Relaxed structures from a DFT study of a Si dangling bond (backed by two N and one O) near the interface of Si4O5N2 on Si(001)

They can include metastable forms and reference structures, such as a clean host or a free molecule. Learned potentials proposed many of the starting structures, and made any amorphous part.

A periodic cell (H5N22O54Si154, charge -1), relaxed in r2SCAN:
235
Lattice="11.5491 0 0 0 11.5491 0 -0.5436 -0.5228 28.8671" pbc="T T T"
O 10.908 7.289 0.147
O 0.398 11.349 0.298
O 3.306 11.325 0.325
Si 10.301 11.412 0.492
Si 2.201 3.556 0.648
Si 9.303 3.84 0.564
O 5.142 6.021 0.59
Si 4.571 7.534 0.646
Si 4.951 11.249 0.616
Si 5.202 3.278 0.82
Si 9.464 7.447 0.983
Si 2.271 7.588 1.01
Si 1.847 11.35 1.118
Si 9.564 1.786 1.805
O 5.548 8.067 1.839
Si 5.471 5.232 2.032
Si 1.795 5.524 2.017
Si 9.555 9.574 1.953
Si 5.489 1.453 2.131
Si 1.84 1.827 2.229
Si 9.378 5.519 2.218
Si 5.535 9.661 2.28
Si 1.82 9.422 2.376
Si 7.586 1.718 3.259
Si 11.354 1.857 3.407
Si 7.391 5.603 3.41
Si 11.402 5.558 3.421
Si 7.618 9.649 3.383
Si 3.65 5.558 3.502
Si 11.339 9.454 3.509
Si 3.7 1.722 3.626
Si 3.69 9.566 3.736
Si 7.497 3.648 4.73
Si 7.498 7.608 4.7
Si 7.584 -0.069 4.814
Si 11.356 7.497 4.808
Si 11.363 11.446 4.78
Si 3.699 3.684 4.912
Si 11.378 3.703 4.854
Si 3.699 7.512 4.871
Si 3.642 11.447 5.049
Si 9.407 7.532 6.133
Si 9.477 -0.107 6.19
Si 1.745 3.682 6.233
Si 5.645 3.672 6.213
Si 9.414 3.7 6.16
Si 1.735 7.534 6.184
Si 5.641 7.556 6.182
Si 5.659 11.426 6.219
Si 1.668 -0.114 6.252
Si 9.418 5.63 7.539
Si 1.709 9.475 7.535
Si 9.444 9.478 7.509
Si 1.724 1.781 7.611
Si 5.627 1.767 7.592
Si 9.454 1.793 7.569
Si 1.745 5.628 7.576
Si 5.649 5.627 7.55
Si 5.618 9.482 7.551
Si 3.68 1.755 8.921
Si 7.537 1.761 8.944
Si 3.699 5.635 8.914
Si 7.534 5.632 8.949
Si 11.354 5.633 8.925
Si 3.649 9.498 8.871
Si 7.539 9.491 8.91
Si 11.357 9.486 8.904
Si 11.364 1.781 8.957
Si -0.175 -0.158 10.312
Si 3.661 -0.165 10.286
Si 7.525 -0.157 10.322
Si -0.176 3.698 10.294
Si 3.687 3.681 10.261
Si 7.522 3.685 10.277
Si -0.174 7.589 10.274
Si 3.662 7.598 10.255
Si 7.532 7.585 10.282
Si 9.437 3.65 11.62
Si 1.771 3.665 11.633
Si 5.599 3.691 11.633
Si 9.463 7.61 11.633
Si 5.584 7.664 11.613
Si 1.763 -0.167 11.688
Si 5.566 -0.157 11.667
Si 9.456 -0.151 11.687
Si 1.748 7.563 11.656
Si 9.478 5.617 12.847
Si 5.541 5.7 12.854
Si 5.566 1.764 13.022
Si 1.756 5.59 12.964
Si 1.747 1.763 13.058
Si 9.442 1.766 13.059
Si 1.803 9.466 13.082
Si 5.617 9.527 13.117
Si 9.447 9.498 13.081
Si 7.517 5.787 14.054
Si -0.213 5.445 14.252
Si 3.693 5.681 14.311
Si -0.181 1.72 14.441
Si 7.481 1.733 14.392
Si 3.674 1.821 14.44
Si -0.152 9.421 14.403
Si 3.712 9.461 14.532
Si 7.557 9.623 14.524
Si 7.326 3.869 15.296
Si -0.137 7.365 15.536
Si 7.519 7.551 15.611
Si -0.181 -0.227 15.804
Si 3.736 -0.093 15.818
Si -0.268 3.622 15.842
Si 3.618 3.818 15.751
Si 3.739 7.474 15.878
Si 7.625 -0.013 16.065
Si 9.061 3.871 16.765
Si 5.625 4.466 16.814
Si 9.479 7.085 16.799
Si 1.682 6.891 16.929
Si 1.747 0.173 17.029
H 1.73 1.672 17.035
Si 5.775 6.821 16.996
Si 1.703 4.38 17.066
Si 5.58 -0.037 17.319
N 9.281 5.432 17.426
Si 9.693 -0.042 17.483
O 8.3 2.758 17.781
O 1.379 7.857 18.227
O 5.345 10.114 18.199
O 6.037 3.948 18.349
N 5.654 1.343 18.439
N 9.798 7.638 18.413
O 10.248 1.127 18.529
O 1.987 3.701 18.541
O 6.243 7.011 18.534
O 9.521 10.227 18.451
Si 6.904 2.602 18.621
Si 9.678 6.02 18.978
Si 1.844 -0.054 19.37
O 11.146 5.456 19.439
Si 9.357 8.923 19.42
N 3.557 -0.095 19.613
O 3.414 8.677 19.567
Si 4.431 9.944 19.559
Si 1.809 8.377 19.692
Si 4.542 1.321 19.801
Si 10.868 1.322 20.037
N 1.045 1.488 19.951
Si 1.925 3.039 20.027
N 7.782 8.682 19.972
O 7.41 2.312 20.12
Si 6.913 7.041 20.096
N 1.186 9.993 20.062
N 8.497 5.923 20.154
N 3.483 2.527 20.573
O 1.361 7.104 20.679
O 7.563 -0.304 20.829
Si 0.444 5.701 20.804
O 10.369 9.016 20.761
O 5.405 9.77 20.825
O 10.604 -0.007 20.91
O 10.147 2.498 20.895
O 1.335 4.297 20.963
Si 7.022 9.722 21.051
Si 7.053 1.175 21.248
Si -0.117 10.183 21.177
N 5.369 1.172 21.355
Si 9.026 5.626 21.721
N 10.772 5.845 22.036
H 2.897 0.533 22.094
Si 3.88 1.621 22.076
Si 9.261 2.662 22.269
O 8.647 4.144 22.265
O 8.001 1.648 22.471
O 7.316 9.254 22.598
O 8.172 6.641 22.657
O 0.527 10.371 22.674
Si 7.211 7.779 23.263
O 5.625 7.399 23.371
O 10.201 2.413 23.554
O 3.942 2.052 23.653
H 1.412 4.895 23.687
Si 10.97 6.151 23.715
O 10.792 7.744 24.05
Si 1.01 10.878 24.16
H 7.058 4.407 24.307
N 0.876 5.47 24.324
O 3.216 8.073 24.347
O 2.52 -0.078 24.37
O 9.697 5.52 24.516
O 0.068 0.539 24.659
Si 4.703 7.501 24.685
Si 3.579 1.038 24.912
Si 10.496 1.657 24.941
N 7.813 7.744 24.899
N 0.879 9.472 25.125
N 7.116 4.944 25.162
Si 8.387 6.095 25.289
Si 10.901 8.745 25.323
O 4.915 0.275 25.422
O 4.596 6.019 25.385
O 9.788 9.909 25.427
O 9.211 0.919 25.602
Si 2.194 8.493 25.555
N 5.367 8.621 25.815
O 11.001 2.777 25.981
Si 1.356 5.552 25.974
Si 7.053 8.825 26.008
N 7.27 10.551 26.016
O 3.028 1.945 26.137
Si 5.741 5.139 26.159
Si 8.899 11.01 26.232
O 1.828 7.074 26.256
O 2.482 4.47 26.409
Si 5.936 -0.083 26.647
O 10.882 7.904 26.702
O 2.955 9.385 26.661
N 5.102 3.664 26.789
N 8.858 6.159 26.931
Si 3.408 3.282 27.01
N 0.005 5.253 27.007
Si 4.453 9.103 27.166
O 6.498 1.292 27.304
Si -0.393 3.615 27.342
O 6.288 6.022 27.422
Si 10.448 6.505 27.406
O 7.44 8.383 27.537
O 9.225 11.004 27.829
Si 6.084 2.749 27.92
Si 7.619 6.799 27.929
N 5.1 10.54 27.878
O 0.724 2.83 28.2
O 4.379 7.894 28.223
O 9.895 3.597 28.324
O 7.435 3.442 28.476
H 1.197 7.316 28.529
N 3.195 2.98 28.729

A periodic cell (H5N22O54Si154, net moment 1 μB), relaxed in r2SCAN:
235
Lattice="11.5491 0 0 0 11.5491 0 -0.5436 -0.5228 28.8671" pbc="T T T"
O 10.909 7.29 0.157
O 3.305 11.325 0.32
O 0.397 11.352 0.297
Si 10.302 11.417 0.496
Si 9.298 3.843 0.567
O 5.152 6.025 0.589
Si 4.574 7.536 0.648
Si 4.948 11.251 0.62
Si 2.197 3.559 0.653
Si 5.197 3.282 0.823
Si 9.465 7.447 0.997
Si 2.273 7.589 1.009
Si 1.847 11.352 1.117
Si 9.561 1.789 1.808
O 5.555 8.073 1.835
Si 5.472 5.236 2.034
Si 1.793 5.527 2.019
Si 9.552 9.579 1.956
Si 5.487 1.455 2.132
Si 1.839 1.827 2.23
Si 9.376 5.517 2.225
Si 5.534 9.664 2.284
Si 1.819 9.423 2.374
Si 7.584 1.72 3.261
Si 11.353 1.858 3.409
Si 7.389 5.604 3.416
Si 11.402 5.559 3.424
Si 7.617 9.652 3.387
Si 3.649 5.56 3.503
Si 11.339 9.454 3.51
Si 3.698 1.723 3.628
Si 3.688 9.566 3.737
Si 7.496 3.649 4.733
Si 7.497 7.609 4.703
Si 7.582 -0.067 4.817
Si 11.354 7.498 4.81
Si 11.362 11.447 4.781
Si 3.698 3.686 4.913
Si 11.377 3.703 4.857
Si 3.697 7.513 4.872
Si 3.64 11.447 5.051
Si 9.406 7.532 6.136
Si 9.477 -0.106 6.192
Si 1.744 3.683 6.236
Si 5.643 3.672 6.215
Si 9.414 3.7 6.162
Si 1.734 7.534 6.186
Si 5.639 7.556 6.183
Si 5.657 11.426 6.221
Si 1.666 -0.113 6.253
Si 9.418 5.63 7.54
Si 1.707 9.475 7.536
Si 9.444 9.478 7.51
Si 1.722 1.782 7.614
Si 5.625 1.767 7.594
Si 9.454 1.793 7.571
Si 1.744 5.629 7.577
Si 5.648 5.627 7.551
Si 5.617 9.482 7.552
Si 3.679 1.755 8.922
Si 7.536 1.761 8.945
Si 3.698 5.634 8.915
Si 7.533 5.631 8.95
Si 11.353 5.633 8.926
Si 3.648 9.497 8.871
Si 7.537 9.491 8.911
Si 11.356 9.486 8.906
Si 11.363 1.781 8.962
Si -0.176 -0.16 10.316
Si 3.66 -0.167 10.285
Si 7.524 -0.159 10.322
Si -0.177 3.699 10.298
Si 3.686 3.68 10.262
Si 7.521 3.684 10.278
Si -0.175 7.588 10.275
Si 3.661 7.597 10.255
Si 7.531 7.584 10.282
Si 9.434 3.65 11.623
Si 1.772 3.662 11.636
Si 5.598 3.689 11.633
Si 9.462 7.608 11.633
Si 5.583 7.662 11.612
Si 1.765 -0.169 11.689
Si 5.565 -0.159 11.666
Si 9.454 -0.153 11.688
Si 1.748 7.562 11.656
Si 9.475 5.619 12.852
Si 5.537 5.7 12.854
Si 5.564 1.761 13.02
Si 1.756 5.59 12.965
Si 1.749 1.759 13.06
Si 9.443 1.765 13.06
Si 1.805 9.464 13.082
Si 5.616 9.525 13.116
Si 9.447 9.495 13.081
Si 7.511 5.784 14.059
Si -0.213 5.44 14.252
Si 3.694 5.676 14.315
Si -0.181 1.713 14.441
Si 7.48 1.729 14.388
Si 3.675 1.816 14.441
Si -0.151 9.423 14.401
Si 3.714 9.461 14.533
Si 7.555 9.623 14.526
Si 7.325 3.864 15.296
Si -0.124 7.367 15.528
Si 7.519 7.553 15.62
Si -0.178 -0.232 15.809
Si 3.738 -0.097 15.822
Si -0.263 3.614 15.839
Si 3.612 3.81 15.755
Si 3.731 7.475 15.882
Si 7.625 -0.012 16.063
Si 9.068 3.859 16.753
Si 5.622 4.448 16.815
Si 9.491 7.087 16.779
Si 1.681 6.881 16.935
Si 1.751 0.175 17.032
H 1.734 1.674 17.048
Si 5.765 6.802 16.983
Si 1.702 4.372 17.072
Si 5.585 -0.041 17.317
N 9.293 5.429 17.413
Si 9.69 -0.037 17.478
O 8.306 2.761 17.787
O 1.366 7.845 18.236
O 5.365 10.107 18.21
N 5.657 1.34 18.44
O 6.042 3.95 18.359
N 9.791 7.631 18.418
O 10.248 1.121 18.535
O 9.5 10.231 18.459
Si 6.906 2.598 18.617
O 1.984 3.708 18.557
O 6.238 6.973 18.562
Si 9.714 6.003 18.947
Si 1.849 -0.057 19.368
Si 9.405 8.934 19.421
O 11.146 5.436 19.457
N 3.565 -0.108 19.621
O 3.416 8.663 19.563
Si 4.431 9.933 19.554
Si 1.808 8.371 19.694
Si 4.545 1.315 19.802
Si 7.141 7.062 19.918
Si 10.872 1.32 20.04
N 1.05 1.483 19.959
Si 1.927 3.035 20.037
N 7.81 8.674 20
O 7.409 2.318 20.12
N 8.499 5.915 20.124
N 1.19 9.988 20.063
N 3.489 2.521 20.578
O 1.36 7.098 20.686
O 7.562 -0.304 20.805
Si 0.449 5.697 20.821
O 10.38 9.019 20.769
O 5.417 9.698 20.814
O 10.604 -0.01 20.912
O 10.151 2.499 20.896
O 1.329 4.29 20.982
Si 7.022 9.741 21.065
Si 7.053 1.18 21.243
Si -0.099 10.193 21.188
N 5.372 1.154 21.355
Si 9.015 5.635 21.732
N 10.749 5.866 22.029
H 2.905 0.52 22.095
Si 3.883 1.611 22.082
O 8.625 4.147 22.228
Si 9.259 2.666 22.266
O 8.006 1.641 22.464
O 8.074 6.678 22.544
O 7.326 9.267 22.599
O 0.54 10.376 22.677
Si 7.219 7.811 23.306
O 5.629 7.433 23.352
O 10.188 2.447 23.56
O 3.948 2.051 23.652
H 1.246 4.719 23.741
Si 10.96 6.163 23.717
O 10.801 7.748 24.068
Si 1.01 10.893 24.168
H 7.069 4.382 24.327
N 0.86 5.462 24.309
O 3.222 8.093 24.333
O 2.519 -0.068 24.373
O 9.641 5.538 24.45
O 0.061 0.558 24.637
Si 4.703 7.515 24.679
Si 3.583 1.042 24.919
Si 10.49 1.673 24.943
N 7.827 7.746 24.909
N 0.878 9.487 25.13
N 7.107 4.949 25.163
Si 8.379 6.086 25.311
Si 10.905 8.758 25.341
O 4.918 0.274 25.42
O 4.599 6.029 25.364
O 9.787 9.918 25.426
Si 2.196 8.504 25.544
O 9.209 0.927 25.596
N 5.375 8.621 25.814
O 10.999 2.792 25.979
Si 1.348 5.55 25.964
Si 7.057 8.833 26.025
N 7.272 10.556 26.018
O 3.029 1.95 26.138
Si 5.73 5.145 26.159
O 1.81 7.078 26.216
Si 8.9 11.02 26.237
O 2.476 4.47 26.393
Si 5.934 -0.078 26.653
O 10.878 7.916 26.717
O 2.959 9.381 26.655
N 5.096 3.674 26.79
N 8.867 6.157 26.936
Si 3.402 3.289 27.014
N 0.004 5.259 27.007
Si 4.455 9.103 27.169
O 6.493 1.3 27.301
Si -0.395 3.62 27.35
O 6.29 6.036 27.409
Si 10.455 6.512 27.42
O 7.454 8.383 27.543
O 9.227 11.015 27.83
Si 6.08 2.756 27.924
Si 7.623 6.797 27.941
N 5.102 10.54 27.878
O 0.724 2.833 28.199
O 4.379 7.889 28.216
O 9.892 3.601 28.325
O 7.433 3.451 28.473
H 1.203 7.314 28.525
N 3.191 2.989 28.73

A periodic cell (H5N22O54Si154, charge +1), relaxed in r2SCAN:
235
Lattice="11.5491 0 0 0 11.5491 0 -0.5436 -0.5228 28.8671" pbc="T T T"
O 10.901 7.29 0.159
O 3.301 11.325 0.317
O 0.392 11.352 0.296
Si 10.298 11.417 0.497
Si 9.29 3.843 0.574
O 5.157 6.023 0.591
Si 4.574 7.532 0.649
Si 4.943 11.25 0.621
Si 2.194 3.558 0.66
Si 5.195 3.283 0.827
Si 9.456 7.445 1
Si 2.272 7.587 1.008
Si 1.843 11.351 1.115
Si 9.555 1.787 1.81
O 5.55 8.072 1.839
Si 5.47 5.236 2.038
Si 1.788 5.527 2.021
Si 9.544 9.579 1.956
Si 5.482 1.455 2.134
Si 1.834 1.824 2.233
Si 9.369 5.516 2.231
Si 5.529 9.663 2.285
Si 1.814 9.422 2.372
Si 7.579 1.719 3.264
Si 11.348 1.858 3.41
Si 7.384 5.604 3.422
Si 11.397 5.559 3.426
Si 7.611 9.654 3.389
Si 3.644 5.56 3.504
Si 11.333 9.453 3.507
Si 3.693 1.722 3.63
Si 3.682 9.566 3.736
Si 7.491 3.647 4.737
Si 7.493 7.612 4.705
Si 7.577 -0.066 4.821
Si 11.349 7.499 4.81
Si 11.355 11.446 4.779
Si 3.694 3.685 4.914
Si 11.372 3.703 4.857
Si 3.693 7.513 4.871
Si 3.635 11.447 5.051
Si 9.402 7.534 6.136
Si 9.472 -0.106 6.194
Si 1.74 3.682 6.235
Si 5.637 3.671 6.217
Si 9.409 3.7 6.164
Si 1.729 7.534 6.184
Si 5.635 7.558 6.183
Si 5.651 11.428 6.224
Si 1.659 11.434 6.251
Si 5.644 5.629 7.55
Si 9.414 5.631 7.54
Si 1.702 9.474 7.534
Si 9.44 9.478 7.511
Si 1.715 1.779 7.611
Si 5.617 1.768 7.599
Si 9.449 1.794 7.574
Si 1.74 5.629 7.575
Si 5.612 9.481 7.552
Si 3.667 1.753 8.924
Si 7.53 1.762 8.948
Si 3.694 5.636 8.913
Si 7.528 5.633 8.948
Si 11.35 5.634 8.925
Si 3.642 9.496 8.868
Si 7.532 9.491 8.91
Si 11.353 9.486 8.906
Si 11.361 1.782 8.963
Si -0.177 -0.161 10.316
Si 3.654 -0.172 10.284
Si 7.519 -0.16 10.322
Si -0.176 3.702 10.296
Si 3.673 3.683 10.259
Si 7.516 3.688 10.278
Si -0.176 7.588 10.275
Si 3.654 7.599 10.253
Si 7.526 7.584 10.281
Si 1.767 3.679 11.645
Si 5.585 3.68 11.625
Si 9.434 3.65 11.617
Si 9.458 7.609 11.629
Si 5.576 7.661 11.609
Si 1.763 -0.172 11.691
Si 5.559 -0.163 11.665
Si 9.451 -0.153 11.684
Si 1.744 7.565 11.661
Si 9.473 5.619 12.846
Si 5.503 5.691 12.838
Si 1.766 1.766 13.046
Si 5.564 1.755 13.018
Si 1.741 5.607 12.99
Si 9.444 1.766 13.052
Si 1.801 9.462 13.092
Si 5.609 9.52 13.116
Si 9.447 9.494 13.078
Si 7.486 5.741 14.013
Si -0.237 5.464 14.281
Si 3.686 5.684 14.337
Si -0.162 1.724 14.406
Si 7.484 1.715 14.384
Si 3.682 1.82 14.444
Si -0.16 9.43 14.411
Si 3.712 9.469 14.542
Si 7.556 9.621 14.519
Si 7.311 3.85 15.293
Si 7.465 7.515 15.547
Si -0.151 7.394 15.588
Si -0.146 -0.2 15.783
Si 3.753 -0.09 15.827
Si -0.247 3.601 15.823
Si 3.614 3.811 15.767
Si 3.709 7.493 15.909
Si 7.639 -0.024 16.068
Si 9.08 3.791 16.714
Si 9.4 7.014 16.716
Si 5.622 4.444 16.833
Si 1.768 0.186 17.035
Si 5.755 6.799 16.976
Si 1.661 6.883 16.977
H 1.751 1.685 17.064
Si 1.702 4.368 17.081
Si 5.601 -0.032 17.32
Si 9.739 -0.013 17.441
N 9.328 5.366 17.397
O 8.313 2.731 17.777
O 5.404 10.112 18.217
O 1.306 7.836 18.29
N 5.667 1.349 18.445
O 6.071 3.959 18.371
O 9.683 10.184 18.38
O 10.246 1.117 18.547
N 9.355 7.56 18.465
Si 6.918 2.594 18.622
O 1.968 3.709 18.57
O 6.36 7.019 18.552
Si 9.759 5.879 18.934
Si 1.873 -0.048 19.37
O -0.308 5.554 19.422
Si 7.719 7.224 19.371
O 3.44 8.658 19.516
Si 9.463 9.032 19.456
Si 4.449 9.937 19.542
N 3.589 -0.104 19.615
Si 1.84 8.377 19.718
Si 4.555 1.327 19.808
Si 10.879 1.308 20.049
N 1.055 1.479 19.974
Si 1.927 3.038 20.049
O 7.425 2.325 20.126
N 8.526 5.852 20.106
N 7.873 8.762 20.053
N 1.246 9.998 20.087
N 3.489 2.526 20.582
O 1.415 7.116 20.738
O 10.482 8.985 20.735
O 7.557 -0.288 20.828
O 5.418 9.676 20.812
O 10.607 -0.046 20.892
O 10.156 2.484 20.908
Si 0.484 5.731 20.855
O 1.317 4.298 20.987
Si 7.003 9.77 21.117
Si -0.037 10.202 21.204
Si 7.054 1.204 21.26
N 5.376 1.168 21.361
Si 8.996 5.643 21.745
N 10.74 5.888 22.016
H 2.915 0.516 22.091
Si 3.884 1.616 22.092
O 8.629 4.15 22.227
Si 9.267 2.67 22.282
O 8.008 1.654 22.48
O 8.017 6.711 22.46
O 7.31 9.281 22.63
O 0.559 10.39 22.693
O 5.611 7.437 23.339
Si 7.199 7.808 23.314
O 10.199 2.454 23.569
O 3.945 2.057 23.657
Si 10.952 6.171 23.717
H 1.142 4.633 23.787
O 10.808 7.754 24.069
Si 1.019 10.903 24.197
H 7.071 4.35 24.339
N 0.843 5.451 24.303
O 3.213 8.098 24.329
O 2.526 -0.063 24.38
O 9.605 5.552 24.4
O 0.064 0.567 24.648
Si 4.692 7.513 24.678
Si 3.587 1.048 24.931
N 7.82 7.735 24.902
Si 10.488 1.676 24.958
N 0.875 9.492 25.141
N 7.095 4.943 25.156
Si 8.366 6.077 25.314
Si 10.902 8.762 25.349
O 4.924 0.28 25.42
O 4.592 6.026 25.355
O 9.781 9.917 25.42
Si 2.192 8.503 25.546
O 9.203 0.925 25.591
N 5.372 8.618 25.809
O 10.988 2.799 25.989
Si 1.339 5.545 25.964
Si 7.053 8.83 26.023
N 7.268 10.552 26.015
O 3.024 1.951 26.145
Si 5.719 5.14 26.157
O 1.796 7.074 26.199
Si 8.894 11.018 26.239
O 2.469 4.467 26.387
Si 5.934 -0.079 26.658
O 10.871 7.915 26.719
O 2.957 9.373 26.659
N 5.09 3.671 26.791
N 8.867 6.149 26.93
Si 3.396 3.29 27.021
N -0.001 5.258 27.011
Si 4.455 9.098 27.171
O 6.493 1.3 27.304
Si -0.399 3.621 27.365
O 6.287 6.037 27.397
Si 10.452 6.511 27.425
O 7.459 8.376 27.535
O 9.225 11.015 27.828
Si 6.077 2.755 27.928
Si 7.62 6.79 27.938
N 5.099 10.537 27.878
O 0.723 2.83 28.202
O 4.383 7.882 28.215
O 9.89 3.607 28.34
O 7.431 3.453 28.47
H 1.203 7.305 28.522
N 3.188 2.993 28.735

A periodic cell (H5N22O54Si154, charge +1), relaxed in HSE06:
235
Lattice="11.5491 0 0 0 11.5491 0 -0.5436 -0.5228 28.8671" pbc="T T T"
O 10.906 7.278 0.153
O 3.298 11.319 0.335
O 0.389 11.352 0.32
Si 10.298 11.415 0.517
Si 9.293 3.83 0.574
O 5.16 6.029 0.61
Si 4.938 11.246 0.627
Si 2.195 3.564 0.668
Si 4.578 7.535 0.672
Si 5.181 3.29 0.83
Si 9.466 7.441 0.993
Si 2.277 7.582 1.034
Si 1.842 11.35 1.13
Si 9.562 1.785 1.827
O 5.553 8.074 1.859
Si 1.797 5.523 2.043
Si 9.552 9.572 1.966
Si 5.478 1.457 2.134
Si 5.468 5.237 2.05
Si 1.841 1.827 2.241
Si 9.376 5.512 2.227
Si 5.53 9.665 2.297
Si 1.815 9.422 2.388
Si 7.578 1.718 3.266
Si 11.355 1.859 3.419
Si 7.391 5.6 3.425
Si 11.399 5.557 3.433
Si 7.616 9.651 3.394
Si 3.649 5.561 3.52
Si 11.335 9.45 3.52
Si 3.698 1.722 3.638
Si 3.685 9.568 3.747
Si 7.495 3.644 4.74
Si 7.497 7.609 4.707
Si 7.58 -0.066 4.823
Si 11.352 7.495 4.817
Si 11.359 11.446 4.785
Si 3.7 3.684 4.922
Si 11.375 3.702 4.865
Si 3.697 7.515 4.881
Si 3.639 11.448 5.06
Si 9.404 7.532 6.139
Si 9.475 -0.105 6.196
Si 1.744 3.683 6.239
Si 5.644 3.671 6.222
Si 9.412 3.698 6.167
Si 1.732 7.533 6.189
Si 5.641 7.557 6.186
Si 5.657 11.427 6.227
Si 1.661 11.434 6.255
Si 9.417 5.63 7.541
Si 1.705 9.475 7.535
Si 9.443 9.479 7.511
Si 1.718 1.779 7.612
Si 5.622 1.767 7.601
Si 9.452 1.793 7.576
Si 1.744 5.629 7.578
Si 5.648 5.629 7.552
Si 5.617 9.482 7.553
Si 3.671 1.753 8.923
Si 7.535 1.761 8.948
Si 3.698 5.637 8.913
Si 7.532 5.634 8.948
Si 11.353 5.635 8.924
Si 3.646 9.497 8.866
Si 7.537 9.492 8.909
Si 11.355 9.488 8.904
Si 11.363 1.782 8.963
Si -0.174 -0.16 10.313
Si 3.657 -0.172 10.282
Si 7.523 -0.16 10.321
Si -0.173 3.703 10.293
Si 3.677 3.683 10.255
Si 7.52 3.689 10.275
Si -0.174 7.59 10.272
Si 3.656 7.6 10.251
Si 7.53 7.586 10.278
Si 1.77 3.681 11.639
Si 5.589 3.679 11.618
Si 9.438 3.652 11.612
Si 9.462 7.613 11.625
Si 5.579 7.664 11.603
Si 1.765 -0.171 11.687
Si 5.563 -0.163 11.66
Si 9.455 -0.151 11.682
Si 1.747 7.568 11.656
Si 9.479 5.622 12.837
Si 5.506 5.691 12.824
Si 1.768 1.768 13.039
Si 5.568 1.757 13.011
Si 9.447 1.77 13.046
Si 1.744 5.609 12.982
Si 1.802 9.463 13.087
Si 5.613 9.521 13.111
Si 9.449 9.497 13.074
Si 7.488 5.744 13.996
Si -0.234 5.469 14.273
Si 3.692 5.682 14.322
Si -0.161 1.73 14.399
Si 7.487 1.718 14.375
Si 3.684 1.821 14.433
Si -0.158 9.433 14.407
Si 3.714 9.468 14.533
Si 7.558 9.625 14.512
Si 7.316 3.856 15.277
Si 7.469 7.513 15.528
Si -0.148 7.394 15.582
Si -0.147 -0.194 15.773
Si 3.751 -0.088 15.814
Si -0.247 3.609 15.812
Si 3.617 3.813 15.751
Si 3.718 7.486 15.888
Si 7.636 -0.017 16.059
Si 9.079 3.799 16.705
Si 9.399 7.011 16.707
Si 5.626 4.446 16.812
Si 1.767 0.205 17.018
H 1.751 1.704 17.027
Si 5.763 6.798 16.958
Si 1.674 6.877 16.957
Si 1.707 4.369 17.064
Si 5.593 -0.024 17.311
Si 9.736 -0.008 17.431
N 9.329 5.369 17.396
O 8.304 2.731 17.753
O 5.399 10.125 18.208
O 6.067 3.957 18.348
O 1.341 7.827 18.273
N 5.657 1.357 18.429
N 9.346 7.567 18.45
O 9.673 10.186 18.359
O 10.24 1.114 18.544
O 6.369 7.025 18.53
Si 6.913 2.595 18.602
O 1.968 3.713 18.553
Si 9.756 5.892 18.93
Si 1.874 -0.038 19.352
O -0.314 5.573 19.418
Si 7.72 7.235 19.357
Si 9.46 9.041 19.441
O 3.449 8.668 19.516
Si 4.449 9.951 19.535
N 3.587 -0.093 19.6
Si 1.852 8.38 19.702
Si 4.55 1.337 19.793
Si 10.881 1.305 20.042
N 1.054 1.486 19.954
Si 1.924 3.046 20.032
N 7.874 8.772 20.042
O 7.424 2.319 20.102
N 8.528 5.873 20.104
N 1.253 10.001 20.06
N 3.482 2.53 20.571
O 1.417 7.125 20.724
O 10.49 8.992 20.707
O 7.555 -0.283 20.84
Si 0.484 5.744 20.844
O 5.42 9.691 20.8
O 10.623 -0.051 20.881
O 10.159 2.466 20.916
O 1.313 4.309 20.966
Si 7.002 9.774 21.111
Si 7.048 1.212 21.245
Si -0.024 10.198 21.185
N 5.372 1.182 21.34
Si 9 5.655 21.742
N 10.744 5.905 22.011
H 2.917 0.515 22.079
Si 3.882 1.618 22.077
O 8.648 4.155 22.206
Si 9.264 2.669 22.28
O 7.99 1.675 22.467
O 8.008 6.708 22.458
O 7.3 9.271 22.619
O 0.575 10.376 22.674
O 5.604 7.437 23.343
Si 7.19 7.805 23.31
O 3.952 2.047 23.644
O 10.171 2.445 23.582
Si 10.948 6.178 23.715
H 1.134 4.638 23.776
O 10.804 7.754 24.081
Si 1.019 10.895 24.18
H 7.074 4.345 24.349
N 0.831 5.447 24.3
O 3.216 8.088 24.337
O 2.517 -0.051 24.369
O 9.595 5.561 24.383
O 0.047 0.548 24.617
Si 4.694 7.509 24.686
Si 3.589 1.047 24.921
N 7.807 7.736 24.898
Si 10.485 1.659 24.959
N 0.88 9.488 25.132
N 7.1 4.944 25.16
Si 8.364 6.084 25.306
O 4.914 0.267 25.419
O 4.605 6.025 25.363
Si 10.908 8.758 25.361
Si 2.192 8.491 25.547
O 9.78 9.902 25.456
O 9.211 0.908 25.611
N 5.367 8.615 25.82
O 11.007 2.769 25.993
Si 1.332 5.535 25.958
Si 7.047 8.829 26.027
N 7.265 10.55 26.029
O 3.039 1.958 26.133
Si 5.729 5.14 26.165
O 1.791 7.062 26.193
Si 8.893 11.008 26.264
O 2.465 4.462 26.38
Si 5.92 -0.086 26.66
O 10.893 7.906 26.724
O 2.952 9.352 26.667
N 5.092 3.676 26.799
N 8.874 6.159 26.918
Si 3.398 3.293 27.018
N -0.007 5.243 27.002
Si 4.449 9.09 27.183
O 6.465 1.295 27.307
Si -0.405 3.607 27.362
O 6.302 6.029 27.405
Si 10.458 6.504 27.421
O 7.458 8.372 27.532
Si 6.065 2.75 27.936
Si 7.632 6.791 27.932
N 5.088 10.532 27.883
O 9.217 11.009 27.853
O 0.707 2.84 28.228
O 4.382 7.887 28.239
O 9.868 3.587 28.314
O 7.419 3.425 28.498
H 1.214 7.284 28.543
N 3.181 3 28.73
